Relaxed structures: P4/mmm CoPt(100) on Pnnm PtO2(100)

3 cells of CoPt(100) on 2 of PtO2(100), with [011] along [010]; the film is strained by −0.7% and −3.3% in the plane and +2.2% along its normal. The learned potential PET-MAD placed the film on the substrate, for up to three pairs of terminations. DFT then relaxed up to 6 Å on each side of the interface, with the rest of the substrate held and the rest of the film rigid, and the same atoms of each slab alone.

The interface (15 Co, 40 O and 35 Pt atoms), relaxed in r2SCAN+rVV10:
90
Lattice="0 4.5249 0 -6.3087 0 0 0 0 50.4" pbc="T T F"
O -3.154 1.444 7.373
O 0 1.444 7.373
Pt -4.734 2.271 8.219
Pt -1.58 2.271 8.219
O -3.156 3.373 8.836
O -0.002 3.373 8.836
O -4.73 1.1 9.812
O -1.576 1.1 9.812
Pt -6.308 4.524 10.453
Pt -3.154 4.524 10.453
O -4.73 3.445 11.104
O -1.576 3.445 11.104
O -6.307 1.188 12.066
O -3.153 1.188 12.066
Pt -4.731 2.262 12.711
Pt -1.577 2.262 12.711
O -3.154 3.347 13.341
O 0 3.347 13.341
O -4.731 1.085 14.333
O -1.577 1.085 14.333
Pt -3.154 0 14.962
Pt 0 0 14.962
O -4.731 3.44 15.591
O -1.577 3.44 15.591
O -3.154 1.178 16.584
O 0 1.178 16.584
Pt -4.731 2.262 17.213
Pt -1.577 2.262 17.213
O -3.154 3.347 17.842
O 0 3.347 17.842
O -4.731 1.085 18.834
O -1.577 1.085 18.834
Pt -3.154 0 19.464
Pt 0 0 19.464
O -4.731 3.44 20.093
O -1.577 3.44 20.093
O -3.154 1.178 21.085
O 0 1.178 21.085
Pt -4.731 2.262 21.714
Pt -1.577 2.262 21.714
O -3.154 3.347 22.343
O 0 3.347 22.343
O -4.731 1.085 23.336
O -1.577 1.085 23.336
Pt -3.154 0.003 23.958
Pt 0 0.003 23.96
O -4.728 3.44 24.571
O -1.58 3.438 24.567
O -3.153 1.183 25.575
O -0.002 1.185 25.572
Pt -4.725 2.279 26.193
Pt -1.587 2.283 26.192
O -6.306 3.334 26.808
O -3.156 3.315 26.859
O -4.752 1.204 27.87
O -1.572 1.233 27.892
Pt -0.015 0.105 28.444
Pt -3.157 0.202 28.577
O -4.739 3.613 29.19
O -1.59 3.649 29.258
Co -3.153 1.436 30.766
Co -5.216 2.914 30.789
Co -1.063 4.492 30.812
Pt -5.193 0.658 32.066
Pt -0.985 2.156 32.065
Pt -3.095 3.652 32.115
Co -3.082 1.402 33.448
Co -0.976 4.426 33.446
Co -5.189 2.902 33.451
Pt -5.19 0.651 34.791
Pt -0.985 2.165 34.798
Pt -3.085 3.675 34.805
Co -3.084 1.406 36.121
Co -5.187 2.914 36.121
Co -0.981 4.423 36.121
Pt -5.187 0.652 37.487
Pt -0.981 2.16 37.487
Pt -3.084 3.669 37.487
Co -3.084 1.406 38.852
Co -5.187 2.914 38.852
Co -0.981 4.423 38.852
Pt -5.187 0.652 40.218
Pt -0.981 2.16 40.218
Pt -3.084 3.669 40.218
Co -3.084 1.406 41.584
Co -5.187 2.914 41.584
Co -0.981 4.423 41.584
Pt -5.187 0.652 42.95
Pt -0.981 2.16 42.95
Pt -3.084 3.669 42.95

The strained slab of P4/mmm CoPt(100) alone (15 Co and 15 Pt atoms), relaxed in r2SCAN+rVV10:
30
Lattice="0 4.5249 0 -6.3087 0 0 0 0 25.6" pbc="T T F"
Co -3.097 1.418 6.931
Co -5.2 2.926 6.931
Co -0.994 4.435 6.931
Pt -5.193 0.656 8.034
Pt -0.987 2.165 8.034
Pt -3.09 3.673 8.034
Co -3.095 1.417 9.472
Co -5.198 2.926 9.472
Co -0.993 4.434 9.472
Pt -5.198 0.662 10.794
Pt -0.992 2.171 10.794
Pt -3.095 3.679 10.794
Co -3.093 1.416 12.117
Co -5.196 2.924 12.117
Co -0.99 4.432 12.117
Pt -5.196 0.661 13.483
Pt -0.99 2.17 13.483
Pt -3.093 3.678 13.483
Co -3.093 1.416 14.849
Co -5.196 2.924 14.849
Co -0.99 4.432 14.849
Pt -5.196 0.661 16.215
Pt -0.99 2.17 16.215
Pt -3.093 3.678 16.215
Co -3.093 1.416 17.58
Co -5.196 2.924 17.58
Co -0.99 4.432 17.58
Pt -5.196 0.661 18.946
Pt -0.99 2.17 18.946
Pt -3.093 3.678 18.946

The interface (15 Co, 40 O and 35 Pt atoms), relaxed in r2SCAN+rVV10:
90
Lattice="0 4.5249 0 -6.3087 0 0 0 0 50.4" pbc="T T F"
O -3.154 1.444 7.273
O 0 1.444 7.273
Pt -4.734 2.271 8.118
Pt -1.58 2.271 8.118
O -3.156 3.373 8.736
O -0.002 3.373 8.736
O -4.73 1.1 9.711
O -1.576 1.1 9.711
Pt -6.308 4.524 10.352
Pt -3.154 4.524 10.352
O -4.73 3.445 11.004
O -1.576 3.445 11.004
O -6.307 1.188 11.966
O -3.153 1.188 11.966
Pt -4.731 2.262 12.611
Pt -1.577 2.262 12.611
O -3.154 3.347 13.24
O 0 3.347 13.24
O -4.731 1.085 14.232
O -1.577 1.085 14.232
Pt -3.154 0 14.862
Pt 0 0 14.862
O -4.731 3.44 15.491
O -1.577 3.44 15.491
O -3.154 1.178 16.483
O 0 1.178 16.483
Pt -4.731 2.262 17.112
Pt -1.577 2.262 17.112
O -3.154 3.347 17.741
O 0 3.347 17.741
O -4.731 1.085 18.734
O -1.577 1.085 18.734
Pt -3.154 0 19.363
Pt 0 0 19.363
O -4.731 3.44 19.992
O -1.577 3.44 19.992
O -3.154 1.178 20.984
O 0 1.178 20.984
Pt -4.731 2.262 21.614
Pt -1.577 2.262 21.614
O -3.154 3.347 22.243
O 0 3.347 22.243
O -4.731 1.085 23.235
O -1.577 1.085 23.235
Pt -3.155 0.001 23.859
Pt 0 0.002 23.859
O -4.735 3.437 24.468
O -1.574 3.44 24.473
O -3.158 1.186 25.471
O -0.001 1.178 25.481
Pt -4.743 2.278 26.095
Pt -1.574 2.274 26.096
O -3.154 3.349 26.679
O -0.003 3.332 26.743
O -4.738 1.206 27.79
O -1.598 1.168 27.762
Pt -3.178 0.069 28.331
Pt -0.014 0.136 28.443
O -1.603 3.534 29.008
O -4.745 3.62 29.157
Pt -6.187 1.313 30.789
Pt -1.91 2.908 30.885
Pt -4.04 4.419 30.895
Co -1.938 0.648 32.178
Co -4.054 2.132 32.196
Co -6.14 3.627 32.19
Pt -6.143 1.389 33.533
Pt -1.95 2.875 33.542
Pt -4.039 4.408 33.548
Co -1.937 0.62 34.914
Co -4.047 2.136 34.924
Co -6.145 3.645 34.914
Pt -6.146 1.377 36.238
Pt -1.94 2.886 36.238
Pt -4.043 4.394 36.238
Co -1.94 0.623 37.604
Co -4.043 2.131 37.604
Co -6.146 3.64 37.604
Pt -6.146 1.377 38.97
Pt -1.94 2.886 38.97
Pt -4.043 4.394 38.97
Co -1.94 0.623 40.335
Co -4.043 2.131 40.335
Co -6.146 3.64 40.335
Pt -6.146 1.377 41.701
Pt -1.94 2.886 41.701
Pt -4.043 4.394 41.701
Co -1.94 0.623 43.067
Co -4.043 2.131 43.067
Co -6.146 3.64 43.067

The strained slab of P4/mmm CoPt(100) alone (15 Co and 15 Pt atoms), relaxed in r2SCAN+rVV10:
30
Lattice="0 4.5249 0 -6.3087 0 0 0 0 25.6" pbc="T T F"
Pt -6.147 1.369 6.771
Pt -1.941 2.877 6.771
Pt -4.044 4.386 6.771
Co -1.94 0.615 8.064
Co -4.043 2.123 8.064
Co -6.146 3.631 8.064
Pt -6.146 1.369 9.44
Pt -1.94 2.877 9.44
Pt -4.043 4.386 9.44
Co -1.941 0.615 10.81
Co -4.044 2.124 10.81
Co -6.147 3.632 10.81
Pt -6.146 1.369 12.117
Pt -1.94 2.877 12.117
Pt -4.043 4.386 12.117
Co -1.94 0.615 13.483
Co -4.043 2.123 13.483
Co -6.146 3.631 13.483
Pt -6.146 1.369 14.849
Pt -1.94 2.877 14.849
Pt -4.043 4.386 14.849
Co -1.94 0.615 16.215
Co -4.043 2.123 16.215
Co -6.146 3.631 16.215
Pt -6.146 1.369 17.58
Pt -1.94 2.877 17.58
Pt -4.043 4.386 17.58
Co -1.94 0.615 18.946
Co -4.043 2.123 18.946
Co -6.146 3.631 18.946
